Relaxed structures from a DFT study of a free-standing (100) film of 6 cation layers cut from rutile (P42/mnm) TiO2; 2×2 cell, with 3 × (O replaced by 2 F) on each face per 54 Å² cell

They can include metastable forms, forms that only their symmetry keeps from distorting, and reference structures, such as a clean host or a free molecule. Many lattices were held, and may come from another functional. Learned potentials proposed many of the starting structures, and made any amorphous part.

A film (12 F, 42 O and 24 Ti atoms), relaxed in r2SCAN+rVV10:
78
Lattice="5.9013 0 0 0 9.1678 0 0 0 28.5" pbc="T T F"
F 2.967 1.244 7.015
F 5.832 1.221 6.993
F 5.885 5.925 7.115
O 1.463 3.683 7.585
O 4.424 3.701 7.581
F 4.425 8.228 7.647
O 1.431 8.26 7.674
Ti 2.954 2.836 8.041
Ti 5.898 4.583 8.235
Ti 0.077 0.118 8.354
Ti 2.854 8.958 8.458
O 1.54 1.041 9.226
O 4.337 1.073 9.243
F 1.31 5.613 9.431
F 4.583 5.589 9.45
O 0.004 3.231 9.928
O 2.931 3.198 9.892
O 2.955 7.793 9.906
O 5.877 7.899 9.957
Ti 4.455 2.245 10.721
Ti 1.415 2.39 10.823
Ti 4.517 6.999 10.794
Ti 1.493 6.889 10.879
O 5.899 1.358 11.631
O 2.95 1.393 11.684
O 0.008 6.022 11.718
O 2.93 5.978 11.67
O 1.47 3.689 12.217
O 4.425 3.706 12.207
O 1.487 8.277 12.215
O 4.407 8.276 12.228
Ti 2.949 0.099 13.047
Ti 3 4.59 13.021
Ti 0.005 4.635 13.148
Ti 0.02 0.008 13.163
O 1.462 0.938 13.97
O 4.436 0.937 13.987
O 1.468 5.507 13.996
O 4.419 5.517 13.982
O 2.962 3.224 14.513
O 5.889 3.232 14.516
O 2.941 7.804 14.52
O 5.897 7.801 14.499
Ti 4.414 2.316 15.384
Ti 1.484 2.383 15.435
Ti 1.517 6.862 15.409
Ti 4.386 6.93 15.37
O 0.01 1.4 16.277
O 2.939 1.396 16.26
O 2.953 5.994 16.285
O 5.892 5.98 16.284
O 1.475 3.68 16.812
O 1.454 8.264 16.821
O 4.434 8.312 16.778
O 4.426 3.645 16.863
Ti 0.054 9.165 17.592
Ti 3.058 0.109 17.728
Ti 5.86 4.698 17.656
Ti 2.981 4.543 17.783
O 4.385 1.032 18.544
O 1.483 0.916 18.585
O 1.461 5.493 18.599
O 4.432 5.519 18.566
F 3.103 7.872 19.052
F 5.729 7.908 19.061
O 0.069 3.331 19.277
O 2.856 3.376 19.262
Ti 1.376 2.077 20.04
Ti 4.507 2.41 20.138
Ti 4.441 6.861 20.261
Ti 1.495 5.109 20.454
F 2.949 1.35 20.848
O 5.855 1.376 20.819
O 0.003 5.963 20.907
O 2.961 5.978 20.91
F 4.42 8.202 21.383
F 1.495 3.525 21.49
F 4.356 3.505 21.507

A film (12 F, 42 O and 24 Ti atoms), relaxed in r2SCAN+rVV10:
78
Lattice="5.9013 0 0 0 9.1678 0 0 0 28.5" pbc="T T F"
F 3.023 1.204 6.993
F 5.886 1.227 7.014
F 2.956 5.902 7.124
O 1.485 3.661 7.597
O 4.427 3.684 7.588
O 1.524 8.248 7.68
F 4.428 8.215 7.653
Ti 5.893 2.814 8.046
Ti 2.952 4.561 8.247
Ti 2.876 0.11 8.36
Ti 0.099 8.944 8.46
O 1.412 1.031 9.227
O 4.521 1.067 9.243
F 1.64 5.6 9.439
F 4.269 5.576 9.455
O 0.021 3.19 9.901
O 2.949 3.215 9.938
O 5.899 7.783 9.912
O 2.979 7.89 9.959
Ti 4.422 2.23 10.735
Ti 1.533 2.384 10.826
Ti 4.335 6.99 10.795
Ti 1.454 6.874 10.886
O 2.956 1.342 11.64
O 0.001 1.378 11.69
O 0.024 5.966 11.674
O 2.945 6.012 11.723
O 1.486 3.677 12.222
O 4.43 3.698 12.215
O 1.47 8.266 12.22
O 4.44 8.264 12.232
Ti 2.929 0.037 13.129
Ti 0.001 0.055 13.085
Ti 2.963 4.611 13.131
Ti 5.868 4.593 13.05
O 1.491 0.929 13.972
O 4.416 0.929 13.99
O 1.482 5.496 13.997
O 4.439 5.508 13.986
O 2.97 3.227 14.52
O 5.898 3.214 14.517
O 0.004 7.8 14.517
O 2.956 7.794 14.508
Ti 4.441 2.31 15.388
Ti 1.482 2.376 15.446
Ti 1.538 6.834 15.425
Ti 4.463 6.944 15.355
O 0.018 1.39 16.276
O 2.947 1.393 16.266
O 0.003 5.973 16.285
O 2.958 5.985 16.292
O 1.481 3.673 16.816
O 1.468 8.258 16.828
O 4.443 8.305 16.785
O 4.434 3.641 16.866
Ti 0.068 9.148 17.604
Ti 3.07 0.112 17.725
Ti 5.859 4.683 17.678
Ti 2.982 4.557 17.768
O 4.4 1.032 18.546
O 1.49 0.914 18.586
O 1.466 5.495 18.599
O 4.441 5.519 18.568
F 3.122 7.876 19.064
F 5.747 7.902 19.07
O 0.075 3.335 19.273
O 2.858 3.382 19.264
Ti 1.386 2.079 20.038
Ti 4.509 2.411 20.136
Ti 4.449 6.86 20.27
Ti 1.509 5.104 20.454
F 2.956 1.348 20.847
O 5.862 1.381 20.816
O 0.013 5.954 20.905
O 2.97 5.978 20.917
F 4.443 8.196 21.397
F 1.5 3.523 21.492
F 4.363 3.503 21.507

A film (12 F, 42 O and 24 Ti atoms), relaxed in r2SCAN+rVV10:
78
Lattice="5.9013 0 0 0 9.1678 0 0 0 28.3" pbc="T T F"
F 0.02 5.799 7.011
F 2.882 5.779 6.99
F 2.93 1.31 7.118
F 1.475 3.619 7.645
O 4.413 8.24 7.585
O 1.472 8.255 7.585
O 4.379 3.647 7.672
Ti 0.002 7.389 8.037
Ti 2.949 9.138 8.24
Ti 3.03 4.681 8.353
Ti 5.802 4.345 8.453
O 1.388 5.628 9.244
O 4.493 5.598 9.22
F 4.255 1.001 9.436
F 1.629 0.974 9.455
O 0.005 3.181 9.904
O 2.953 7.782 9.928
O 5.885 7.756 9.892
O 2.923 3.288 9.955
Ti 1.502 6.802 10.713
Ti 1.563 2.388 10.79
Ti 4.379 6.966 10.838
Ti 4.44 2.291 10.884
O 2.95 5.919 11.641
O 2.957 1.418 11.724
O 5.878 1.373 11.674
O 5.901 5.955 11.69
O 1.459 3.668 12.224
O 4.436 3.672 12.209
O 1.474 8.273 12.2
O 4.42 8.255 12.206
Ti 0.037 0.004 13.036
Ti 2.905 0.02 13.131
Ti 0.003 4.647 13.059
Ti 2.955 4.604 13.14
O 1.464 0.89 13.99
O 4.423 0.887 14.004
O 1.486 5.477 13.996
O 4.412 5.477 13.993
O 2.953 3.184 14.49
O 5.893 3.188 14.509
O 0.003 7.748 14.481
O 2.942 7.759 14.484
Ti 4.442 2.26 15.337
Ti 1.464 2.385 15.44
Ti 1.468 6.893 15.428
Ti 4.435 6.961 15.389
O 0.001 1.405 16.301
O 2.945 1.405 16.298
O 0.003 5.984 16.318
O 2.94 5.987 16.322
O 4.425 8.295 16.715
O 1.475 3.71 16.776
O 4.419 3.701 16.795
O 1.472 8.26 16.769
Ti 0.011 0.042 17.682
Ti 2.947 0.052 17.658
Ti 2.989 4.635 17.668
Ti 5.841 4.628 17.684
O 1.474 0.822 18.584
O 4.426 0.846 18.583
O 4.423 5.434 18.639
O 1.47 5.335 18.741
O 2.965 3.102 19.035
O 5.881 3.103 19.032
F 3.079 7.765 18.953
F 5.774 7.761 18.957
Ti 4.421 2.347 19.931
Ti 1.474 2.335 20.035
Ti 4.415 6.952 20.276
Ti 1.467 5.39 20.625
F 0.031 1.344 20.819
F 2.914 1.343 20.821
O 2.999 6.164 21.084
O 5.834 6.158 21.08
O 1.47 3.665 21.205
F 4.423 8.444 21.189
F 4.425 3.452 21.31
